Relaxed structures: P63/mmc Os(10-10) on P63/mmc TiSe(10-10)

8 cells of Os(10-10) on 4 of TiSe(10-10), with [2-42-3] along [1-210]; the film is strained by +0.2% and −2.3% in the plane and +0.6% along its normal. The learned potential PET-MAD placed the film on the substrate, for up to three pairs of terminations. DFT then relaxed up to 6 Å on each side of the interface, with the rest of the substrate held and the rest of the film rigid, and the same atoms of each slab alone.

The interface (Os80Se32Ti32), relaxed in r2SCAN+rVV10:
144
Lattice="-6.8294 0 0 -3.4147 -13.5063 0 0 0 36" pbc="T T F"
Se -6.831 -11.819 6.572
Se -3.416 -11.819 6.572
Se -6.831 -5.066 6.572
Se -3.416 -5.066 6.572
Ti -8.539 -13.311 7.854
Ti -5.125 -13.311 7.854
Ti -8.538 -10.328 7.852
Ti -5.123 -10.328 7.852
Ti -5.125 -6.558 7.854
Ti -1.71 -6.558 7.854
Ti -5.123 -3.575 7.852
Ti -1.709 -3.575 7.852
Se -6.83 -8.441 8.438
Se -3.416 -8.441 8.438
Se -6.83 -1.688 8.438
Se -3.416 -1.688 8.438
Se -8.541 -11.816 9.763
Se -5.126 -11.816 9.763
Se -5.126 -5.063 9.763
Se -1.712 -5.063 9.763
Ti -6.833 -10.089 10.559
Ti -3.418 -10.089 10.559
Ti -6.833 -6.796 10.556
Ti -3.418 -6.796 10.556
Ti -6.833 -3.335 10.559
Ti -3.418 -3.335 10.559
Ti -6.833 -0.042 10.556
Ti -3.418 -0.042 10.556
Se -8.539 -8.439 11.566
Se -5.124 -8.439 11.566
Se -5.124 -1.686 11.566
Se -1.709 -1.686 11.566
Se -6.826 -11.857 12.573
Se -3.429 -11.81 12.587
Se -6.818 -5.071 12.605
Se -3.415 -4.998 12.587
Ti -8.462 -10.139 13.499
Ti -5.245 -10.115 13.541
Ti -4.992 -6.751 13.503
Ti -1.851 -6.747 13.486
Ti -5.114 -3.331 13.543
Ti -1.682 -3.337 13.504
Ti -5.117 -0.032 13.513
Ti -1.7 -0.032 13.507
Se -6.898 -8.387 14.422
Se -3.402 -8.465 14.512
Se -3.389 -1.678 14.542
Se -6.829 -1.689 14.588
Se -8.543 -11.881 15.56
Se -5.197 -11.775 15.696
Se -1.628 -5.154 15.719
Se -4.998 -4.863 15.748
Ti -6.98 -10.006 16.475
Ti -3.377 -6.753 16.724
Se -5.403 -8.122 16.98
Ti -3.364 -13.107 17.139
Ti -6.798 -3.571 17.182
Se -9.02 -8.954 17.438
Se -5.05 -1.523 17.399
Se -1.663 -1.587 17.458
Ti -7.103 -12.623 17.714
Ti -7.364 -6.736 17.71
Ti -3.176 -3.948 17.687
Ti -4.392 -10.371 17.797
Os -7.167 -9.99 19.055
Os -2.936 -6.416 19.169
Os -4.67 -13.177 19.276
Os -9.363 -11.619 19.299
Os -7.631 -4.789 19.306
Os -5.513 -3.145 19.311
Os -3.381 -1.44 19.318
Os -5.12 -8.174 19.375
Os -2.702 -9.035 20.046
Os -5.294 -5.634 20.117
Os -1.03 -2.237 20.112
Os -5.742 -0.596 20.118
Os -7.021 -12.367 20.169
Os -4.9 -10.714 20.177
Os -7.483 -7.345 20.159
Os -3.162 -4.009 20.16
Os -4.003 -7.344 21.65
Os -3.605 -12.396 21.667
Os -8.284 -10.703 21.705
Os -6.176 -9.027 21.697
Os -1.89 -5.655 21.731
Os -6.576 -3.954 21.678
Os -4.431 -2.269 21.706
Os -2.332 -0.582 21.701
Os -3.806 -9.87 22.44
Os -6.355 -6.482 22.446
Os -6.795 -1.428 22.45
Os -8.088 -13.246 22.464
Os -5.949 -11.557 22.517
Os -8.514 -8.186 22.484
Os -4.246 -4.82 22.483
Os -2.085 -3.113 22.466
Os -9.357 -11.553 24.042
Os -5.089 -8.18 24.03
Os -3.381 -1.428 24.044
Os -4.658 -13.251 24.066
Os -7.229 -9.865 24.08
Os -2.953 -6.495 24.072
Os -7.65 -4.806 24.051
Os -5.518 -3.113 24.058
Os -7.011 -12.4 24.859
Os -4.877 -10.712 24.859
Os -2.742 -9.024 24.859
Os -7.438 -7.336 24.859
Os -5.304 -5.647 24.859
Os -3.169 -3.959 24.859
Os -1.035 -2.271 24.859
Os -5.73 -0.583 24.859
Os -3.595 -12.401 26.46
Os -8.29 -10.712 26.46
Os -6.156 -9.024 26.46
Os -4.022 -7.336 26.46
Os -1.888 -5.647 26.46
Os -6.583 -3.959 26.46
Os -4.449 -2.271 26.46
Os -2.315 -0.583 26.46
Os -8.075 -13.246 27.256
Os -5.941 -11.557 27.256
Os -3.807 -9.869 27.256
Os -8.502 -8.181 27.256
Os -6.368 -6.492 27.256
Os -4.234 -4.804 27.256
Os -2.1 -3.116 27.256
Os -6.795 -1.428 27.256
Os -4.659 -13.242 28.818
Os -9.354 -11.554 28.818
Os -7.22 -9.866 28.818
Os -5.085 -8.177 28.818
Os -2.951 -6.489 28.818
Os -7.646 -4.801 28.818
Os -5.512 -3.112 28.818
Os -3.378 -1.424 28.818
Os -7.007 -12.397 29.502
Os -4.873 -10.708 29.502
Os -2.739 -9.02 29.502
Os -7.434 -7.332 29.502
Os -5.3 -5.644 29.502
Os -3.166 -3.955 29.502
Os -1.032 -2.267 29.502
Os -5.727 -0.579 29.502

The strained slab of P63/mmc Os(10-10) alone (Os80), relaxed in r2SCAN+rVV10:
80
Lattice="-6.8294 0 0 -3.4147 -13.5063 0 0 0 24" pbc="T T F"
Os -4.673 -13.213 6.939
Os -9.369 -11.524 6.939
Os -7.234 -9.836 6.939
Os -5.1 -8.148 6.939
Os -2.966 -6.46 6.939
Os -7.661 -4.771 6.939
Os -5.527 -3.083 6.939
Os -3.393 -1.395 6.939
Os -7.021 -12.369 7.639
Os -4.887 -10.681 7.639
Os -2.753 -8.992 7.639
Os -7.448 -7.304 7.639
Os -5.314 -5.616 7.639
Os -3.179 -3.927 7.639
Os -1.045 -2.239 7.639
Os -5.74 -0.551 7.639
Os -3.606 -12.369 9.219
Os -8.301 -10.68 9.219
Os -6.167 -8.992 9.219
Os -4.033 -7.304 9.219
Os -1.899 -5.615 9.219
Os -6.594 -3.927 9.219
Os -4.46 -2.239 9.219
Os -2.325 -0.55 9.219
Os -8.088 -13.213 10.006
Os -5.954 -11.524 10.006
Os -3.819 -9.836 10.006
Os -8.515 -8.148 10.006
Os -6.38 -6.46 10.006
Os -4.246 -4.771 10.006
Os -2.112 -3.083 10.006
Os -6.807 -1.395 10.006
Os -4.673 -13.213 11.602
Os -9.368 -11.524 11.602
Os -7.234 -9.836 11.602
Os -5.1 -8.148 11.602
Os -2.966 -6.46 11.602
Os -7.661 -4.771 11.602
Os -5.527 -3.083 11.602
Os -3.393 -1.395 11.602
Os -7.021 -12.368 12.394
Os -4.887 -10.68 12.394
Os -2.753 -8.992 12.394
Os -7.448 -7.304 12.394
Os -5.314 -5.615 12.394
Os -3.18 -3.927 12.394
Os -1.045 -2.239 12.394
Os -5.741 -0.55 12.394
Os -3.606 -12.369 13.995
Os -8.301 -10.68 13.995
Os -6.167 -8.992 13.995
Os -4.032 -7.304 13.995
Os -1.898 -5.615 13.995
Os -6.593 -3.927 13.995
Os -4.459 -2.239 13.995
Os -2.325 -0.551 13.995
Os -8.086 -13.214 14.791
Os -5.952 -11.525 14.791
Os -3.817 -9.837 14.791
Os -8.512 -8.149 14.791
Os -6.378 -6.46 14.791
Os -4.244 -4.772 14.791
Os -2.11 -3.084 14.791
Os -6.805 -1.396 14.791
Os -4.669 -13.21 16.353
Os -9.364 -11.522 16.353
Os -7.23 -9.834 16.353
Os -5.096 -8.145 16.353
Os -2.962 -6.457 16.353
Os -7.657 -4.769 16.353
Os -5.523 -3.08 16.353
Os -3.388 -1.392 16.353
Os -7.018 -12.365 17.037
Os -4.883 -10.676 17.037
Os -2.749 -8.988 17.037
Os -7.444 -7.3 17.037
Os -5.31 -5.612 17.037
Os -3.176 -3.923 17.037
Os -1.042 -2.235 17.037
Os -5.737 -0.547 17.037
